Relaxed structures: P4/ncc Sr3SiO5(100) on P-1 HfZrO4(101) [baddeleyite (-101)]

1 cell of Sr3SiO5(100) on 2 of HfZrO4(101), with [010] along [10-1]; the film is strained by −2.4% and −3.7% in the plane and +2.4% along its normal. The learned potential PET-MAD placed the film on the substrate, for up to three pairs of terminations. DFT then relaxed up to 6 Å on each side of the interface, with the rest of the substrate held and the rest of the film rigid, and the same atoms of each slab alone.

The interface (20 Hf, 140 O, 12 Si, 36 Sr and 20 Zr atoms), relaxed in r2SCAN+rVV10:
228
Lattice="0.001 6.738 0 -10.3872 0 0 0 0 56" pbc="T T F"
O -5.539 0.855 7.53
O -0.345 0.855 7.53
O -6.368 3.836 8.453
O -1.175 3.836 8.453
Zr -5.311 5.802 8.475
Zr -0.117 5.802 8.475
O -9.09 4.189 8.668
O -3.897 4.189 8.668
Zr -10.237 2.324 8.853
Zr -5.044 2.324 8.853
O -9.373 0.339 9.518
O -4.179 0.339 9.518
O -6.825 6.022 9.707
O -1.632 6.022 9.707
Hf -7.577 4.038 10.151
Hf -2.383 4.038 10.151
O -6.472 2.04 10.36
O -1.278 2.04 10.36
O -8.978 2.516 10.688
O -3.784 2.516 10.688
Hf -7.94 0.568 10.902
Hf -2.746 0.568 10.902
O -8.601 5.343 11.428
O -3.408 5.343 11.428
O -6.024 4.213 11.62
O -0.831 4.213 11.62
Zr -5.363 2.322 12.286
Zr -0.17 2.322 12.286
O -6.402 0.323 12.435
O -1.208 0.323 12.435
O -9.065 0.786 12.684
O -3.871 0.786 12.684
Zr -10.119 5.521 12.789
Zr -4.926 5.521 12.789
O -9.47 3.595 13.461
O -4.277 3.595 13.461
O -6.883 2.486 13.652
O -1.69 2.486 13.652
Hf -7.534 0.533 14.264
Hf -2.34 0.533 14.264
O -6.498 5.287 14.411
O -1.305 5.287 14.411
O -8.991 5.774 14.666
O -3.798 5.774 14.666
Hf -7.957 3.79 14.814
Hf -2.764 3.79 14.814
O -8.608 1.837 15.426
O -3.414 1.837 15.426
O -6.02 0.728 15.617
O -0.827 0.728 15.617
Zr -5.374 5.521 16.262
Zr -0.18 5.521 16.262
O -6.427 3.54 16.402
O -1.234 3.54 16.402
O -9.076 4.016 16.645
O -3.882 4.016 16.645
Zr -10.129 2.035 16.784
Zr -4.936 2.035 16.784
O -9.484 0.089 17.43
O -4.29 0.089 17.43
O -6.896 5.718 17.62
O -1.702 5.718 17.62
Hf -7.546 3.766 18.232
Hf -2.352 3.766 18.232
O -6.512 1.782 18.38
O -1.318 1.782 18.38
O -9.005 2.268 18.635
O -3.811 2.268 18.635
Hf -7.97 0.285 18.782
Hf -2.777 0.285 18.782
O -8.62 5.07 19.394
O -3.426 5.07 19.394
O -6.033 3.961 19.585
O -0.839 3.961 19.585
Zr -5.387 2.016 20.23
Zr -0.193 2.016 20.23
O -6.441 0.034 20.37
O -1.247 0.034 20.37
O -9.089 0.511 20.613
O -3.895 0.511 20.613
Zr -10.142 5.267 20.752
Zr -4.948 5.267 20.752
O -9.496 3.322 21.398
O -4.302 3.322 21.398
O -6.909 2.213 21.588
O -1.715 2.213 21.588
Hf -7.577 0.267 22.205
Hf -2.415 0.301 22.235
O -6.529 5 22.367
O -1.321 5.174 22.352
O -9.038 5.499 22.619
O -3.831 5.49 22.585
Hf -7.991 3.499 22.776
Hf -2.772 3.536 22.755
O -8.735 1.571 23.298
O -3.543 1.657 23.259
O -6.143 0.392 23.648
O -1.09 3.29 23.986
O -1.323 0.339 24.133
Zr -0.202 5.173 24.181
Zr -5.374 5.254 24.213
O -6.416 3.293 24.391
O -8.998 3.772 24.671
O -3.849 3.771 24.682
Zr -4.959 1.72 24.759
Zr -10.175 1.862 24.8
O -4.029 6.554 25.099
O -9.472 6.591 25.228
O -1.273 5.076 25.994
O -6.511 5.352 25.958
O -6.528 1.356 26.179
Hf -2.342 0.193 26.265
O -1.3 2.102 26.258
Hf -7.465 3.35 26.31
O -3.835 1.835 26.518
O -8.981 1.983 26.533
Hf -2.77 3.639 26.473
Hf -8.042 6.68 26.56
O -8.528 4.79 27.315
O -3.359 5.422 27.305
Sr -5.179 0.164 28.039
Sr -10.375 3.408 28.122
O -1.754 0.651 28.37
O -6.834 2.847 28.388
O -2.622 3.181 28.507
O -7.93 0.404 28.568
Si -2.43 1.776 29.347
Si -7.605 1.799 29.386
Sr -7.754 4.954 29.719
O -5.352 5.281 29.738
Sr -2.569 5.349 29.692
O -0.15 5.058 29.767
O -3.802 1.116 29.902
O -8.942 2.528 29.935
O -1.514 2.212 30.609
Sr -10.207 0.472 30.742
O -6.719 1.338 30.651
Sr -5.029 3.117 30.738
Sr -5.081 6.529 31.74
Sr -10.289 3.799 31.755
O -3.421 4.387 32.006
O -8.624 5.929 32.016
O -6.762 4.082 32.242
O -1.562 6.239 32.251
O -10.014 1.764 33.074
Sr -7.566 1.786 33.087
O -4.82 1.822 33.075
Sr -2.374 1.794 33.081
Si -7.66 5.159 33.059
Si -2.467 5.161 33.058
O -1.484 4.112 33.825
O -6.676 6.202 33.824
O -8.608 4.413 34.132
O -3.424 5.917 34.119
Sr -5.07 3.928 34.355
Sr -10.251 6.391 34.353
Sr -5.059 0.56 35.29
Sr -10.241 3.023 35.288
O -1.501 1.032 35.523
O -6.696 2.537 35.515
O -8.635 0.753 35.817
O -3.44 2.838 35.816
Si -7.658 1.795 36.589
Si -2.464 1.794 36.586
Sr -7.727 5.179 36.594
O -5.283 5.156 36.589
Sr -2.535 5.177 36.579
O -0.092 5.156 36.588
O -3.442 0.752 37.357
O -8.634 2.84 37.358
O -6.696 1.032 37.652
O -1.505 2.537 37.661
Sr -10.252 0.561 37.886
Sr -5.047 3.024 37.887
Sr -10.264 3.93 38.819
Sr -5.057 6.392 38.823
O -3.416 4.415 39.043
O -8.618 5.917 39.057
O -6.675 4.115 39.349
O -1.48 6.202 39.353
O -10.024 1.799 40.12
Sr -7.583 1.78 40.115
O -4.831 1.798 40.12
Sr -2.39 1.778 40.123
Si -7.652 5.159 40.12
Si -2.458 5.158 40.12
O -1.484 4.112 40.89
O -6.676 6.202 40.888
O -8.608 4.413 41.196
O -3.424 5.917 41.183
Sr -5.07 3.928 41.42
Sr -10.251 6.391 41.418
Sr -5.059 0.56 42.355
Sr -10.241 3.023 42.353
O -1.501 1.032 42.587
O -6.696 2.537 42.58
O -8.635 0.753 42.881
O -3.44 2.838 42.88
O -0.106 5.13 43.6
Sr -7.732 5.156 43.58
O -5.303 5.191 43.601
Sr -2.538 5.172 43.574
Si -7.637 1.781 43.658
Si -2.444 1.805 43.655
O -3.368 0.765 44.501
O -8.553 2.824 44.506
O -6.633 1.062 44.7
O -1.441 2.521 44.699
Sr -10.247 0.429 44.932
Sr -5.05 3.156 44.935
O -3.326 4.606 45.85
O -8.517 5.723 45.854
Sr -10.251 3.824 45.979
Sr -5.056 6.504 45.985
O -6.325 4.464 46.734
O -1.134 5.864 46.724
Sr -2.394 1.585 47.023
Sr -7.594 2 47.025
O -10.072 1.552 47.143
O -4.874 2.033 47.145
Si -2.491 5.083 47.168
Si -7.685 5.243 47.173
O -8.654 4.204 47.961
O -3.454 6.119 47.966
O -2.217 3.765 48.077
O -7.42 6.56 48.088
Sr -4.742 3.872 48.485
Sr -9.942 6.448 48.483

The strained slab of P4/ncc Sr3SiO5(100) alone (60 O, 12 Si and 36 Sr atoms), relaxed in r2SCAN+rVV10:
108
Lattice="0.001 6.738 0 -10.3872 0 0 0 0 33.6" pbc="T T F"
Sr -5.383 0.489 6.691
Sr -0.19 3.084 6.69
O -7.903 0.386 7.05
O -2.71 3.188 7.053
O -1.469 0.832 7.166
O -6.663 2.743 7.165
Si -7.631 1.708 7.959
Si -2.438 1.865 7.961
O -0.064 4.926 8.023
O -5.257 5.385 8.024
Sr -7.72 4.948 8.141
Sr -2.526 5.363 8.142
O -3.794 1.084 8.415
O -8.988 2.489 8.413
Sr -10.255 0.449 9.164
Sr -5.061 3.125 9.163
O -6.799 1.223 9.277
O -1.606 2.349 9.28
Sr -10.27 3.791 10.219
Sr -5.073 6.521 10.221
O -3.488 4.423 10.454
O -8.684 5.888 10.457
O -6.767 4.121 10.646
O -1.568 6.188 10.649
O -10.017 1.759 11.543
O -4.827 1.818 11.543
Si -2.486 5.144 11.497
Si -7.679 5.167 11.496
Sr -7.573 1.793 11.574
Sr -2.382 1.779 11.578
O -1.491 4.109 12.272
O -6.682 6.199 12.27
O -8.615 4.41 12.578
O -3.431 5.914 12.565
Sr -5.076 3.925 12.802
Sr -10.257 6.388 12.8
Sr -5.065 0.557 13.737
Sr -10.247 3.02 13.735
O -1.508 1.029 13.969
O -6.703 2.534 13.962
O -8.642 0.75 14.264
O -3.447 2.835 14.262
Si -7.665 1.792 15.036
Si -2.471 1.791 15.032
Sr -7.733 5.176 15.041
O -5.29 5.153 15.035
Sr -2.541 5.174 15.026
O -0.098 5.153 15.035
O -3.449 0.749 15.803
O -8.64 2.837 15.805
O -6.703 1.029 16.099
O -1.511 2.534 16.108
Sr -10.258 0.558 16.332
Sr -5.053 3.021 16.334
Sr -10.271 3.927 17.266
Sr -5.063 6.389 17.27
O -3.423 4.411 17.49
O -8.625 5.914 17.503
O -6.682 4.112 17.796
O -1.487 6.199 17.8
O -10.031 1.796 18.567
Sr -7.589 1.777 18.562
O -4.838 1.795 18.567
Sr -2.396 1.775 18.57
Si -7.658 5.156 18.566
Si -2.465 5.155 18.567
O -1.491 4.109 19.337
O -6.682 6.199 19.335
O -8.615 4.41 19.643
O -3.431 5.914 19.63
Sr -5.076 3.925 19.866
Sr -10.257 6.388 19.864
Sr -5.065 0.557 20.801
Sr -10.247 3.02 20.8
O -1.508 1.029 21.034
O -6.703 2.534 21.026
O -8.642 0.75 21.328
O -3.447 2.835 21.327
O -0.113 5.126 22.047
Sr -7.738 5.153 22.027
O -5.31 5.188 22.047
Sr -2.544 5.169 22.02
Si -7.643 1.778 22.105
Si -2.451 1.802 22.102
O -3.374 0.762 22.948
O -8.56 2.821 22.952
O -6.639 1.059 23.146
O -1.447 2.518 23.146
Sr -10.254 0.426 23.379
Sr -5.057 3.153 23.382
O -3.332 4.603 24.297
O -8.523 5.72 24.301
Sr -10.257 3.82 24.426
Sr -5.062 6.5 24.431
O -6.331 4.461 25.181
O -1.141 5.861 25.171
Sr -2.4 1.582 25.47
Sr -7.601 1.997 25.472
O -10.079 1.549 25.59
O -4.881 2.03 25.592
Si -2.497 5.08 25.614
Si -7.692 5.239 25.619
O -8.661 4.201 26.408
O -3.46 6.116 26.412
O -2.224 3.762 26.524
O -7.426 6.557 26.534
Sr -4.748 3.869 26.932
Sr -9.948 6.445 26.93

The interface (20 Hf, 140 O, 12 Si, 36 Sr and 20 Zr atoms), relaxed in r2SCAN+rVV10:
228
Lattice="0.001 6.738 0 -10.3872 0 0 0 0 56" pbc="T T F"
O -7.329 5.844 7.532
O -2.135 5.844 7.532
O -6.52 2.094 8.433
O -1.327 2.094 8.433
Hf -7.571 4.057 8.459
Hf -2.377 4.057 8.459
O -8.968 2.438 8.638
O -3.774 2.438 8.638
Hf -7.829 0.579 8.841
Hf -2.635 0.579 8.841
O -8.725 5.322 9.472
O -3.531 5.322 9.472
O -6.083 4.267 9.701
O -0.889 4.267 9.701
Zr -5.305 2.293 10.135
Zr -0.112 2.293 10.135
O -6.433 0.296 10.345
O -1.24 0.296 10.345
O -9.071 0.764 10.661
O -3.878 0.764 10.661
Zr -10.131 5.556 10.885
Zr -4.938 5.556 10.885
O -9.462 3.598 11.421
O -4.268 3.598 11.421
O -6.862 2.464 11.624
O -1.668 2.464 11.624
Hf -7.533 0.568 12.251
Hf -2.339 0.568 12.251
O -6.511 5.305 12.413
O -1.318 5.305 12.413
O -8.998 5.781 12.678
O -3.805 5.781 12.678
Hf -7.953 3.766 12.783
Hf -2.759 3.766 12.783
O -8.608 1.837 13.425
O -3.414 1.837 13.425
O -6.02 0.728 13.616
O -0.827 0.728 13.616
Zr -5.374 5.521 14.261
Zr -0.18 5.521 14.261
O -6.427 3.54 14.4
O -1.234 3.54 14.4
O -9.076 4.016 14.643
O -3.882 4.016 14.643
Zr -10.129 2.035 14.783
Zr -4.936 2.035 14.783
O -9.484 0.089 15.428
O -4.29 0.089 15.428
O -6.896 5.718 15.619
O -1.702 5.718 15.619
Hf -7.546 3.766 16.231
Hf -2.352 3.766 16.231
O -6.512 1.782 16.378
O -1.318 1.782 16.378
O -9.005 2.268 16.633
O -3.811 2.268 16.633
Hf -7.97 0.285 16.781
Hf -2.777 0.285 16.781
O -8.62 5.07 17.393
O -3.426 5.07 17.393
O -6.033 3.961 17.584
O -0.839 3.961 17.584
Zr -5.387 2.016 18.229
Zr -0.193 2.016 18.229
O -6.441 0.034 18.368
O -1.247 0.034 18.368
O -9.089 0.511 18.611
O -3.895 0.511 18.611
Zr -10.142 5.267 18.751
Zr -4.948 5.267 18.751
O -9.496 3.322 19.396
O -4.302 3.322 19.396
O -6.909 2.213 19.587
O -1.715 2.213 19.587
Hf -7.559 0.261 20.199
Hf -2.366 0.261 20.199
O -6.524 5.015 20.347
O -1.331 5.015 20.347
O -9.017 5.501 20.602
O -3.823 5.501 20.602
Hf -7.983 3.517 20.749
Hf -2.789 3.517 20.749
O -8.633 1.565 21.361
O -3.44 1.565 21.361
O -6.046 0.456 21.552
O -0.852 0.456 21.552
Zr -5.38 5.254 22.196
Zr -0.157 5.29 22.222
O -1.262 3.426 22.342
O -6.445 3.256 22.358
O -9.1 3.731 22.564
O -3.893 3.741 22.595
Zr -4.953 1.748 22.743
Zr -10.176 1.784 22.724
O -9.405 6.645 23.253
O -4.208 6.562 23.29
O -6.824 5.38 23.649
O -1.488 1.534 23.968
O -1.29 5.342 24.107
Hf -2.375 3.421 24.163
Hf -7.591 3.496 24.192
O -6.566 1.528 24.366
O -9.079 2.024 24.672
O -3.936 2.031 24.65
Hf -8 6.697 24.75
Hf -2.784 0.118 24.783
O -8.927 4.798 25.08
O -3.483 4.841 25.206
O -6.466 3.593 25.918
O -1.313 3.327 25.951
Zr -0.247 5.188 26.25
O -6.463 6.345 26.177
O -1.297 0.347 26.25
Zr -5.521 1.595 26.301
O -9.128 0.086 26.494
O -3.984 0.233 26.499
Zr -10.191 1.895 26.462
Zr -4.92 4.926 26.541
O -4.449 3.029 27.317
O -9.624 3.685 27.311
Sr -7.792 5.167 28.047
Sr -2.598 1.634 28.126
O -6.153 1.085 28.414
O -0.858 5.652 28.399
O -10.34 1.428 28.515
O -5.037 5.392 28.573
Si -5.367 0.041 29.401
Si -0.156 0.03 29.363
Sr -5.214 3.203 29.723
O -7.619 3.533 29.731
Sr -0.02 3.598 29.699
O -2.439 3.299 29.76
O -4.029 0.774 29.944
O -9.171 6.102 29.91
O -1.063 0.477 30.628
Sr -7.936 1.366 30.736
Sr -2.755 5.458 30.74
O -6.247 6.314 30.67
Sr -7.884 4.775 31.743
Sr -2.685 2.049 31.761
O -9.538 2.635 32.012
O -4.341 4.18 32.016
O -6.21 2.337 32.243
O -1.009 4.487 32.242
Sr -5.399 0.037 33.094
O -2.951 0.009 33.077
Sr -0.207 0.045 33.08
O -8.151 0.067 33.078
Si -5.305 3.41 33.06
Si -0.112 3.409 33.058
O -1.098 2.366 33.825
O -6.29 4.456 33.826
O -4.349 2.651 34.12
O -9.552 4.155 34.133
Sr -7.91 2.177 34.354
Sr -2.704 4.64 34.356
Sr -2.716 1.27 35.291
Sr -7.92 5.545 35.289
O -6.273 0.798 35.523
O -1.077 6.031 35.516
O -9.526 1.077 35.818
O -4.333 5.73 35.817
Si -5.31 0.036 36.587
Si -0.116 0.035 36.59
O -7.682 3.412 36.589
Sr -5.239 3.391 36.58
O -2.49 3.412 36.59
Sr -0.047 3.389 36.595
O -4.333 1.078 37.358
O -9.527 5.728 37.359
O -1.079 0.798 37.653
O -6.269 6.031 37.662
Sr -7.91 1.269 37.886
Sr -2.727 5.544 37.888
Sr -2.717 2.176 38.824
Sr -7.897 4.638 38.82
O -4.358 4.154 39.044
O -9.542 2.651 39.058
O -1.099 4.453 39.35
O -6.294 2.366 39.354
O -8.137 0.031 40.121
O -2.943 0.032 40.121
Sr -0.192 0.05 40.116
Sr -5.385 0.052 40.124
Si -5.315 3.41 40.121
Si -0.122 3.409 40.121
O -1.098 2.366 40.889
O -6.29 4.456 40.891
O -4.349 2.651 41.184
O -9.552 4.155 41.197
Sr -7.91 2.177 41.419
Sr -2.704 4.64 41.42
Sr -2.716 1.27 42.355
Sr -7.92 5.545 42.354
O -6.273 0.798 42.588
O -1.077 6.031 42.581
O -9.526 1.077 42.882
O -4.333 5.73 42.881
O -7.667 3.438 43.601
Sr -5.236 3.396 43.575
O -2.47 3.377 43.602
Sr -0.042 3.412 43.581
Si -5.33 0.025 43.656
Si -0.138 0.049 43.659
O -4.407 1.065 44.502
O -9.608 5.744 44.507
O -1.142 0.768 44.701
O -6.333 6.047 44.7
Sr -7.915 1.401 44.933
Sr -2.723 5.412 44.936
O -9.644 2.845 45.855
O -4.448 3.962 45.851
Sr -2.718 2.064 45.986
Sr -7.91 4.745 45.98
O -6.639 2.704 46.725
O -1.449 4.104 46.735
Sr -5.381 0.245 47.024
Sr -0.179 6.568 47.026
O -8.089 0.278 47.144
O -2.9 6.535 47.146
Si -0.088 3.325 47.174
Si -5.283 3.485 47.169
O -4.32 2.449 47.967
O -9.507 4.364 47.962
O -0.354 2.008 48.089
O -5.556 4.803 48.078
Sr -8.219 2.12 48.484
Sr -3.032 4.696 48.486

The interface (20 Hf, 140 O, 12 Si, 36 Sr and 20 Zr atoms), relaxed in r2SCAN+rVV10:
228
Lattice="0.001 6.738 0 -10.3872 0 0 0 0 56" pbc="T T F"
O -5.539 0.855 7.011
O -0.345 0.855 7.011
O -6.368 3.836 7.934
O -1.175 3.836 7.934
Zr -5.311 5.802 7.956
Zr -0.117 5.802 7.956
O -9.09 4.189 8.15
O -3.897 4.189 8.15
Zr -10.237 2.324 8.335
Zr -5.044 2.324 8.335
O -9.373 0.339 9
O -4.179 0.339 9
O -6.825 6.022 9.189
O -1.632 6.022 9.189
Hf -7.577 4.038 9.632
Hf -2.383 4.038 9.632
O -6.472 2.04 9.841
O -1.278 2.04 9.841
O -8.978 2.516 10.169
O -3.784 2.516 10.169
Hf -7.94 0.568 10.383
Hf -2.746 0.568 10.383
O -8.601 5.343 10.91
O -3.408 5.343 10.91
O -6.024 4.213 11.101
O -0.831 4.213 11.101
Zr -5.363 2.322 11.767
Zr -0.17 2.322 11.767
O -6.402 0.323 11.917
O -1.208 0.323 11.917
O -9.065 0.786 12.166
O -3.871 0.786 12.166
Zr -10.119 5.521 12.271
Zr -4.926 5.521 12.271
O -9.47 3.595 12.943
O -4.277 3.595 12.943
O -6.883 2.486 13.133
O -1.69 2.486 13.133
Hf -7.534 0.533 13.745
Hf -2.34 0.533 13.745
O -6.498 5.287 13.893
O -1.305 5.287 13.893
O -8.991 5.774 14.148
O -3.798 5.774 14.148
Hf -7.957 3.79 14.296
Hf -2.764 3.79 14.296
O -8.608 1.837 14.907
O -3.414 1.837 14.907
O -6.02 0.728 15.098
O -0.827 0.728 15.098
Zr -5.374 5.521 15.743
Zr -0.18 5.521 15.743
O -6.427 3.54 15.883
O -1.234 3.54 15.883
O -9.076 4.016 16.126
O -3.882 4.016 16.126
Zr -10.129 2.035 16.266
Zr -4.936 2.035 16.266
O -9.484 0.089 16.911
O -4.29 0.089 16.911
O -6.896 5.718 17.102
O -1.702 5.718 17.102
Hf -7.546 3.766 17.713
Hf -2.352 3.766 17.713
O -6.512 1.782 17.861
O -1.318 1.782 17.861
O -9.005 2.268 18.116
O -3.811 2.268 18.116
Hf -7.97 0.285 18.264
Hf -2.777 0.285 18.264
O -8.62 5.07 18.875
O -3.426 5.07 18.875
O -6.033 3.961 19.066
O -0.839 3.961 19.066
Zr -5.387 2.016 19.711
Zr -0.193 2.016 19.711
O -6.441 0.034 19.851
O -1.247 0.034 19.851
O -9.089 0.511 20.094
O -3.895 0.511 20.094
Zr -10.142 5.267 20.234
Zr -4.948 5.267 20.234
O -9.496 3.322 20.879
O -4.302 3.322 20.879
O -6.909 2.213 21.07
O -1.715 2.213 21.07
Hf -7.574 0.277 21.708
Hf -2.375 0.267 21.706
O -6.518 5.044 21.826
O -1.324 5.028 21.836
O -9.022 5.505 22.087
O -3.819 5.497 22.087
Hf -7.982 3.513 22.208
Hf -2.777 3.5 22.219
O -8.672 1.591 22.837
O -3.469 1.582 22.84
O -6.106 0.442 23.149
O -0.94 0.408 23.167
Zr -5.369 5.256 23.668
Zr -0.201 5.263 23.716
O -6.417 3.315 23.764
O -1.24 3.308 23.8
O -3.887 3.732 24.104
O -9.073 3.774 24.083
Zr -10.178 1.724 24.324
Zr -4.971 1.723 24.316
O -9.375 6.533 24.841
O -4.141 6.5 24.824
O -6.633 5.457 25.228
O -1.379 5.328 25.409
Hf -7.639 3.505 25.523
Hf -2.51 3.388 25.58
O -1.36 1.591 25.812
O -6.486 1.77 25.878
O -8.991 2.019 25.996
O -3.846 1.935 26.065
Hf -7.863 0.083 26.218
Hf -2.736 6.718 26.271
O -8.282 4.813 26.898
O -3.158 4.63 26.98
Sr -10.369 3.732 27.573
Sr -5.175 2.922 28.117
O -2.974 0.285 28.248
O -7.607 0.384 28.167
O -1.593 2.521 28.738
O -8.734 2.689 28.891
Si -7.915 1.425 29.42
Si -2.513 1.396 29.398
O -5.428 4.751 29.528
Sr -2.607 4.787 29.582
O -0.162 4.852 29.579
Sr -7.944 4.953 29.593
O -6.52 1.955 30.027
O -3.824 2.167 29.962
O -8.689 0.586 30.566
O -1.839 0.594 30.629
Sr -5.146 0.08 30.766
Sr -0.022 2.526 30.796
Sr -5.252 3.404 31.635
Sr -0.042 5.981 31.689
O -8.737 3.868 31.938
O -3.625 5.405 31.981
O -1.71 3.604 32.189
O -6.837 5.693 32.236
Sr -7.776 1.262 33.008
O -5.04 1.297 32.974
Si -7.807 4.646 33.013
Si -2.638 4.647 33.014
O -10.248 1.302 33.074
Sr -2.557 1.282 33.065
O -6.843 3.595 33.778
O -1.651 5.686 33.779
O -3.592 3.881 34.073
O -8.776 5.384 34.086
Sr -0.031 3.406 34.307
Sr -5.237 5.87 34.309
Sr -0.022 0.036 35.242
Sr -5.226 2.499 35.244
O -6.864 0.522 35.469
O -1.669 2.028 35.476
O -3.608 0.222 35.77
O -8.803 2.306 35.771
Si -7.826 1.265 36.543
Si -2.632 1.266 36.54
Sr -7.894 4.619 36.548
O -5.451 4.641 36.543
Sr -2.702 4.621 36.533
O -0.259 4.642 36.542
O -8.802 0.22 37.312
O -3.609 2.307 37.311
O -1.673 0.523 37.615
O -6.863 2.027 37.606
Sr -5.215 0.036 37.841
Sr -0.032 2.498 37.84
Sr -5.225 3.406 38.777
Sr -0.044 5.868 38.773
O -8.786 3.881 39.011
O -3.583 5.383 38.997
O -1.648 3.596 39.307
O -6.842 5.683 39.303
O -10.192 1.26 40.074
Sr -7.75 1.279 40.069
O -4.999 1.262 40.074
Sr -2.557 1.282 40.077
Si -7.819 4.639 40.074
Si -2.626 4.64 40.074
O -6.843 3.595 40.842
O -1.651 5.686 40.844
O -3.592 3.881 41.137
O -8.776 5.384 41.15
Sr -0.031 3.406 41.371
Sr -5.237 5.87 41.373
Sr -0.022 0.036 42.307
Sr -5.226 2.499 42.309
O -6.864 0.522 42.534
O -1.669 2.028 42.541
O -3.608 0.222 42.834
O -8.803 2.306 42.835
Si -2.618 1.25 43.599
Si -7.817 1.281 43.597
Sr -7.873 4.617 43.623
O -5.415 4.607 43.566
O -0.218 4.648 43.553
Sr -2.7 4.619 43.654
O -8.752 0.26 44.446
O -3.569 2.26 44.457
O -1.633 0.482 44.63
O -6.831 2.059 44.623
Sr -5.245 6.723 44.834
Sr -0.027 2.539 44.943
Sr -0.043 5.814 45.793
Sr -5.254 3.354 45.941
O -8.78 3.945 45.993
O -3.674 5.395 46.063
O -1.567 3.858 46.213
O -6.727 5.526 46.325
Sr -7.742 1.309 46.924
Sr -2.662 1.459 46.905
O -5.111 1.049 47.108
Si -7.848 4.627 47.133
Si -2.626 4.679 47.108
O -10.319 1.26 47.16
O -7.002 3.513 47.931
O -3.541 3.68 47.985
O -1.972 5.91 47.98
O -8.647 5.724 48.052
Sr -5.167 5.748 48.214
Sr -0.059 0.067 48.999

The strained slab of P4/ncc Sr3SiO5(100) alone (60 O, 12 Si and 36 Sr atoms), relaxed in r2SCAN+rVV10:
108
Lattice="0.001 6.738 0 -10.3872 0 0 0 0 34.56" pbc="T T F"
Sr 0 3.409 6.594
Sr -5.288 2.373 7.4
O -1.82 2.355 7.512
O -3.471 0.163 7.625
O -6.9 0.315 7.585
O -8.465 2.538 7.58
Si -2.612 1.258 8.438
O -0.123 4.614 8.427
Si -7.82 1.307 8.465
O -5.334 4.427 8.483
Sr -2.709 4.699 8.656
Sr -7.795 4.832 8.683
O -3.719 2.152 9.268
O -8.887 0.49 9.356
O -6.776 2.023 9.515
O -1.677 0.555 9.563
Sr -5.196 6.721 9.658
Sr -0.027 2.435 9.794
Sr -0.041 5.901 10.637
Sr -5.202 3.35 10.76
O -8.82 3.843 10.955
O -3.616 5.424 10.961
O -1.695 3.626 11.142
O -6.893 5.628 11.122
Sr -7.744 1.254 11.929
O -5.045 1.231 12.009
Sr -2.571 1.248 11.969
O -10.24 1.267 12.015
Si -7.835 4.613 11.987
Si -2.633 4.646 11.993
O -6.843 3.588 12.751
O -1.651 5.678 12.752
O -3.592 3.873 13.046
O -8.775 5.377 13.059
Sr -0.031 3.399 13.28
Sr -5.237 5.862 13.282
Sr -0.021 0.029 14.215
Sr -5.225 2.492 14.217
O -6.864 0.515 14.442
O -1.668 2.02 14.449
O -3.608 0.214 14.743
O -8.802 2.299 14.744
Si -7.825 1.257 15.516
Si -2.631 1.258 15.513
Sr -7.894 4.612 15.521
O -5.451 4.634 15.516
Sr -2.702 4.613 15.506
O -0.259 4.635 15.515
O -8.801 0.212 16.285
O -3.609 2.3 16.284
O -1.672 0.515 16.588
O -6.863 2.02 16.579
Sr -5.214 0.028 16.814
Sr -0.031 2.491 16.812
Sr -0.044 5.86 17.746
Sr -5.224 3.398 17.75
O -8.786 3.873 17.984
O -3.583 5.376 17.97
O -1.648 3.589 18.28
O -6.842 5.675 18.276
O -10.191 1.253 19.047
Sr -7.75 1.272 19.042
O -4.998 1.254 19.047
Si -7.819 4.632 19.047
Si -2.626 4.632 19.047
Sr -2.557 1.274 19.05
O -6.843 3.588 19.815
O -1.651 5.678 19.817
O -3.592 3.873 20.11
O -8.775 5.377 20.123
Sr -0.031 3.399 20.345
Sr -5.237 5.862 20.346
Sr -0.021 0.029 21.28
Sr -5.225 2.492 21.282
O -6.864 0.515 21.507
O -1.668 2.02 21.514
O -3.608 0.214 21.807
O -8.802 2.299 21.808
O -5.415 4.599 22.539
O -0.218 4.641 22.526
Si -2.618 1.243 22.572
Si -7.817 1.274 22.571
Sr -7.872 4.61 22.596
Sr -2.7 4.612 22.627
O -8.752 0.252 23.419
O -3.569 2.253 23.43
O -1.632 0.474 23.603
O -6.83 2.052 23.596
Sr -5.245 6.715 23.807
Sr -0.026 2.531 23.916
Sr -0.043 5.807 24.766
Sr -5.254 3.346 24.914
O -8.779 3.937 24.966
O -3.674 5.387 25.036
O -1.567 3.851 25.186
O -6.727 5.519 25.298
Sr -7.741 1.302 25.898
Sr -2.662 1.452 25.878
O -5.111 1.042 26.081
O -10.318 1.252 26.133
Si -7.848 4.62 26.105
Si -2.626 4.671 26.081
O -7.001 3.506 26.904
O -3.54 3.673 26.958
O -8.646 5.716 27.025
O -1.972 5.902 26.953
Sr -5.167 5.741 27.187
Sr -0.058 0.06 27.972
